Relaxed surfaces of MgNa2YbS3 (Pnma)

Miller indices refer to the conventional cell with roughly a = 11.6 Å, b = 4.0 Å, c = 12.8 Å. A slab's termination, or an adsorbate's site, needn't be the most stable one. Unless it was free, the lattice is the bulk crystal's, which may come from another functional.

A (101) slab (16 Mg, 32 Na, 48 S and 16 Yb atoms), relaxed in r2SCAN with the first 58 atoms held:
112
Lattice="8.0214 0 0 0 17.3353 0 0 0 32.5476" pbc="T T F"
S 3.008 11.916 12.119
S 7.019 11.916 12.119
S 1.003 8.327 12.706
S 5.013 8.327 12.706
Yb 1.003 17.025 12.753
Yb 5.013 17.025 12.753
Mg 3.008 14.11 13.179
Mg 7.019 14.11 13.179
S 3.008 5.071 13.681
S 7.019 5.071 13.681
Na 1.003 2.931 14.167
Na 5.013 2.931 14.167
Mg 1.003 6.373 14.163
Mg 5.013 6.373 14.163
Na 1.003 11.601 14.165
Na 5.013 11.601 14.165
S 3.008 0.871 14.365
S 7.019 0.871 14.365
S 1.003 14.518 14.505
S 5.013 14.518 14.505
Na 3.008 8.825 14.604
Na 7.019 8.825 14.604
Na 1.003 16.688 16.175
Na 5.013 16.688 16.175
S 3.008 10.995 16.274
S 7.019 10.995 16.274
S 1.003 7.306 16.414
S 5.013 7.306 16.414
Mg 3.008 1.805 16.616
Mg 7.019 1.805 16.616
Na 3.008 5.246 16.612
Na 7.019 5.246 16.612
Na 3.008 13.912 16.614
Na 7.019 13.912 16.614
S 1.003 3.106 17.098
S 5.013 3.106 17.098
Mg 1.003 11.403 17.6
Mg 5.013 11.403 17.6
Yb 3.008 8.488 18.025
Yb 7.019 8.488 18.025
S 3.008 17.186 18.073
S 7.019 17.186 18.073
S 1.003 13.597 18.66
S 5.013 13.597 18.66
Na 1.003 4.651 19.359
Na 5.013 4.651 19.359
Yb 1.003 1.216 19.502
Yb 5.013 1.216 19.502
S 1.003 9.837 19.47
S 5.013 9.837 19.47
Yb 3.008 15.14 19.931
Yb 7.019 15.14 19.931
S 3.008 6.518 19.963
S 7.019 6.518 19.963
Na 3.008 11.704 20.074
Na 7.019 11.704 20.074
S 3.008 2.758 20.773
S 7.019 2.758 20.773
Na 3.008 14.678 7.263
Na 7.019 14.709 7.258
S 7.019 2.878 7.929
S 1.008 16.304 8.066
S 5.008 16.304 8.066
Na 7.019 5.575 8.178
Na 3.008 6.237 8.245
Mg 3.008 11.028 8.223
Mg 7.019 11.039 8.22
S 1.007 12.268 8.162
S 5.01 12.268 8.162
Mg 1.302 3.183 8.797
Mg 4.714 3.183 8.797
Yb 7.019 0.388 9.241
Yb 3.008 0.207 9.381
S 3.008 9.023 9.453
S 7.019 9.056 9.468
S 1.034 5.478 10.051
S 4.982 5.478 10.051
Na 0.979 14.339 10.091
Na 5.037 14.339 10.091
S 1.036 1.643 10.856
S 4.98 1.643 10.856
Yb 1 10.399 10.896
Yb 5.016 10.399 10.896
Na 7.019 3.524 11.099
Yb 3.008 6.962 11.333
Yb 7.019 6.972 11.263
Na 3.008 3.489 11.405
S 3.008 15.72 11.417
S 7.019 15.755 11.407
S 0.99 16.485 21.283
S 5.027 16.485 21.283
Yb 1.071 7.758 21.417
Yb 4.945 7.758 21.417
Mg 7.019 4.988 21.895
S 7.019 13.223 22.196
S 3.008 13.435 22.399
Na 3.008 0.291 22.762
Mg 3.008 4.227 22.899
Na 0.984 11.042 22.897
Na 5.032 11.042 22.897
Mg 0.867 14.624 22.86
Mg 5.149 14.624 22.86
Na 0.758 2.373 22.971
Na 5.258 2.373 22.971
S 3.008 9.045 23.04
S 7.019 9.016 23.001
S 0.966 5.504 23.098
S 5.05 5.504 23.098
S 3.008 2.33 24.421
Na 0.971 7.777 24.541
Na 5.046 7.777 24.541
Na 7.019 16.213 25.437

A (101) slab (8 Mg, 16 Na, 24 S and 8 Yb atoms), relaxed in r2SCAN with the first 36 atoms held:
56
Lattice="4.0107 0 0 0 17.3353 0 0 0 34.9935" pbc="T T F"
S 1.003 5.42 12.113
Na 1.003 13.809 12.813
S 1.003 1.66 12.923
Yb 1.003 10.373 12.955
Yb 3.008 6.962 13.384
S 3.008 15.676 13.417
Na 3.008 3.527 13.527
S 3.008 11.916 14.226
S 1.003 8.327 14.813
Yb 1.003 17.025 14.861
Mg 3.008 14.11 15.286
S 3.008 5.071 15.789
Na 1.003 2.931 16.274
Mg 1.003 6.373 16.271
Na 1.003 11.601 16.272
S 3.008 0.871 16.472
S 1.003 14.518 16.612
Na 3.008 8.825 16.711
Na 1.003 16.688 18.283
S 3.008 10.995 18.381
S 1.003 7.306 18.521
Mg 3.008 1.805 18.723
Na 3.008 5.246 18.72
Na 3.008 13.912 18.722
S 1.003 3.106 19.205
Mg 1.003 11.403 19.708
Yb 3.008 8.488 20.133
S 3.008 17.186 20.181
S 1.003 13.597 20.767
Na 1.003 4.651 21.467
Yb 1.003 1.216 21.609
S 1.003 9.837 21.577
Yb 3.008 15.14 22.038
S 3.008 6.518 22.07
Na 3.008 11.704 22.181
S 3.008 2.758 22.88
Na 1.003 8.935 7.372
S 3.008 10.584 7.661
Na 1.003 12.274 7.947
S 3.008 2.499 9.837
Mg 3.008 10.86 10.066
Na 3.008 6.442 10.218
S 1.003 12.108 10.732
Mg 1.003 3.296 10.856
Yb 3.008 0.504 11.633
S 3.008 8.946 11.615
Yb 1.003 7.674 23.361
S 1.003 16.567 23.379
Mg 3.008 4.881 24.138
S 3.008 13.405 24.262
Na 1.003 1.736 24.776
Mg 1.003 14.653 24.927
S 1.003 5.679 25.157
Na 3.008 13.239 27.046
S 1.003 14.929 27.332
Na 3.008 16.578 27.622

A (102) slab (8 Mg, 16 Na, 24 S and 8 Yb atoms), relaxed in r2SCAN with the first 22 atoms held:
56
Lattice="4.0107 0 0 0 26.9407 0 0 0 28.4359" pbc="T T F"
S 3.008 12.087 11.871
Yb 1.003 0.249 12.169
Na 1.003 3.773 12.466
Yb 1.003 20.279 12.501
Mg 1.003 12.899 12.996
S 1.003 8.638 13.188
S 3.008 22.148 13.209
S 3.008 1.886 13.316
S 1.003 15.317 13.295
Mg 3.008 24.566 13.508
Na 3.008 6.751 14.038
Yb 3.008 17.186 14.003
Yb 3.008 10.275 14.335
S 1.003 25.378 14.633
S 1.003 18.938 14.917
Mg 3.008 3.493 15.147
S 1.003 4.88 15.185
Na 3.008 13.978 15.242
Na 1.003 22.507 15.247
S 1.003 12.017 15.269
Na 1.003 1.029 15.517
S 3.008 9.032 16.803
Na 1.003 17.534 7.666
Na 3.008 22.892 7.998
S 1.003 24.787 8.047
Yb 3.008 26.427 8.835
S 1.003 1.355 9.634
Mg 3.008 19.601 9.6
S 1.003 21.021 9.657
Na 3.008 3.122 9.797
Na 1.003 23.634 10.659
Na 3.008 9.62 11.042
S 3.008 5.56 11.328
Na 3.008 15.248 11.27
S 3.008 25.497 11.342
Mg 1.003 6.909 11.444
S 3.008 18.511 11.76
Na 3.008 20.345 16.024
Mg 1.003 17.347 16.703
Na 3.008 25.71 16.824
Na 1.003 7.09 16.942
S 3.008 16.225 17.017
S 3.008 2.053 17.101
S 3.008 22.645 17.476
Yb 1.003 10.773 17.954
Yb 1.003 3.803 18.088
Mg 1.003 23.663 18.379
S 3.008 12.422 18.577
Na 1.003 14.145 18.567
S 3.008 5.637 18.678
S 1.003 25.953 18.848
Mg 3.008 8.109 19.105
Yb 3.008 0.927 19.609
S 1.003 8.801 20.091
S 1.003 2.51 20.392
Na 1.003 5.908 20.655

A (102) slab (8 Mg, 16 Na, 24 S and 8 Yb atoms), relaxed in r2SCAN with the first 22 atoms held:
56
Lattice="4.0107 0 0 0 26.9407 0 0 0 28.4359" pbc="T T F"
S 3.008 12.087 11.871
Yb 1.003 0.249 12.169
Na 1.003 3.773 12.466
Yb 1.003 20.279 12.501
Mg 1.003 12.899 12.996
S 1.003 8.638 13.188
S 3.008 22.148 13.209
S 3.008 1.886 13.316
S 1.003 15.317 13.295
Mg 3.008 24.566 13.508
Na 3.008 6.751 14.038
Yb 3.008 17.186 14.003
Yb 3.008 10.275 14.335
S 1.003 25.378 14.633
S 1.003 18.938 14.917
Mg 3.008 3.493 15.147
S 1.003 4.88 15.185
Na 3.008 13.978 15.242
Na 1.003 22.507 15.247
S 1.003 12.017 15.269
Na 1.003 1.029 15.517
S 3.008 9.032 16.803
Na 1.003 17.532 7.663
Na 3.008 22.917 7.972
S 1.003 24.801 8.04
Yb 3.008 26.44 8.837
S 1.003 1.365 9.638
Mg 3.008 19.622 9.608
S 1.003 21.03 9.652
Na 3.008 3.139 9.797
Na 1.003 23.644 10.646
Na 3.008 9.617 11.021
S 3.008 5.557 11.338
Na 3.008 15.162 11.29
S 3.008 25.495 11.341
Mg 1.003 6.917 11.426
S 3.008 18.513 11.755
Na 3.008 20.352 16.004
Mg 1.003 17.344 16.697
Na 3.008 25.712 16.824
Na 1.003 7.093 16.933
S 3.008 16.224 17.009
S 3.008 2.051 17.101
S 3.008 22.64 17.47
Yb 1.003 10.774 17.959
Yb 1.003 3.805 18.089
Mg 1.003 23.661 18.374
S 3.008 12.424 18.585
Na 1.003 14.14 18.584
S 3.008 5.637 18.678
S 1.003 25.948 18.847
Mg 3.008 8.109 19.103
Yb 3.008 0.929 19.608
S 1.003 8.8 20.093
S 1.003 2.508 20.392
Na 1.003 5.913 20.655

A (103) slab (12 Mg, 24 Na, 36 S and 12 Yb atoms), relaxed in r2SCAN with the first 30 atoms held:
84
Lattice="4.0107 0 0 0 37.8763 0 0 0 28.2405" pbc="T T F"
S 1.003 19.386 11.777
Yb 3.008 10.732 12.474
S 3.008 29.718 12.503
S 3.008 2.284 12.699
Na 3.008 7.203 12.699
Na 3.008 26.14 12.701
Na 3.008 14.528 12.826
S 1.003 12.592 13.142
Yb 1.003 31.586 13.15
Na 3.008 20.696 13.238
Mg 3.008 35.974 13.516
S 3.008 33.538 13.576
S 3.008 23.39 13.731
Mg 1.003 18.314 13.967
S 1.003 5.521 14.108
S 3.008 16.936 14.132
Mg 3.008 4.143 14.274
S 1.003 36.943 14.509
Mg 1.003 24.359 14.725
S 1.003 26.795 14.665
Na 1.003 1.761 15.003
S 3.008 9.865 15.098
Yb 3.008 28.747 15.091
Na 1.003 7.928 15.414
Na 1.003 15.254 15.542
S 1.003 20.173 15.541
Na 1.003 34.193 15.539
S 1.003 30.615 15.737
Yb 1.003 11.725 15.766
S 3.008 3.07 16.464
S 1.003 35.565 7.99
Na 3.008 33.755 8.095
S 3.008 18.418 8.612
Yb 3.008 37.286 8.602
Na 3.008 15.572 8.721
Na 3.008 3.136 8.962
S 1.003 1.356 9.118
Na 3.008 9.649 9.233
Yb 1.003 20.151 9.152
S 3.008 22.125 9.629
Mg 3.008 24.473 9.762
S 3.008 12.216 9.882
Mg 1.003 6.989 9.964
S 1.003 32.112 10.146
S 3.008 5.627 10.243
Mg 3.008 30.852 10.323
S 1.003 25.564 10.541
Mg 1.003 13.172 10.704
S 1.003 15.614 10.75
Na 1.003 34.787 10.763
Yb 3.008 17.56 11.146
Na 1.003 28.253 11.152
S 3.008 36.644 11.218
S 1.003 8.944 11.47
Na 1.003 4.046 11.598
Na 1.003 22.76 11.607
Yb 1.003 0.577 11.75
Yb 3.008 21.88 16.491
Na 3.008 18.411 16.642
Na 3.008 37.573 16.633
S 3.008 13.513 16.771
S 1.003 23.689 17.022
Yb 1.003 4.896 17.095
Na 3.008 32.08 17.089
S 3.008 6.843 17.49
Mg 3.008 9.285 17.537
Na 3.008 25.546 17.478
S 3.008 34.769 17.7
Mg 1.003 29.481 17.917
S 1.003 16.829 17.998
S 3.008 28.221 18.095
Mg 3.008 15.468 18.277
S 1.003 10.241 18.359
Mg 1.003 35.86 18.479
S 1.003 0.332 18.612
Na 1.003 12.808 19.007
Yb 3.008 2.305 19.089
S 3.008 21.101 19.123
Na 1.003 19.321 19.278
Na 1.003 6.885 19.519
S 1.003 4.038 19.629
Yb 1.003 23.047 19.639
Na 1.003 26.578 20.145
S 3.008 24.768 20.251
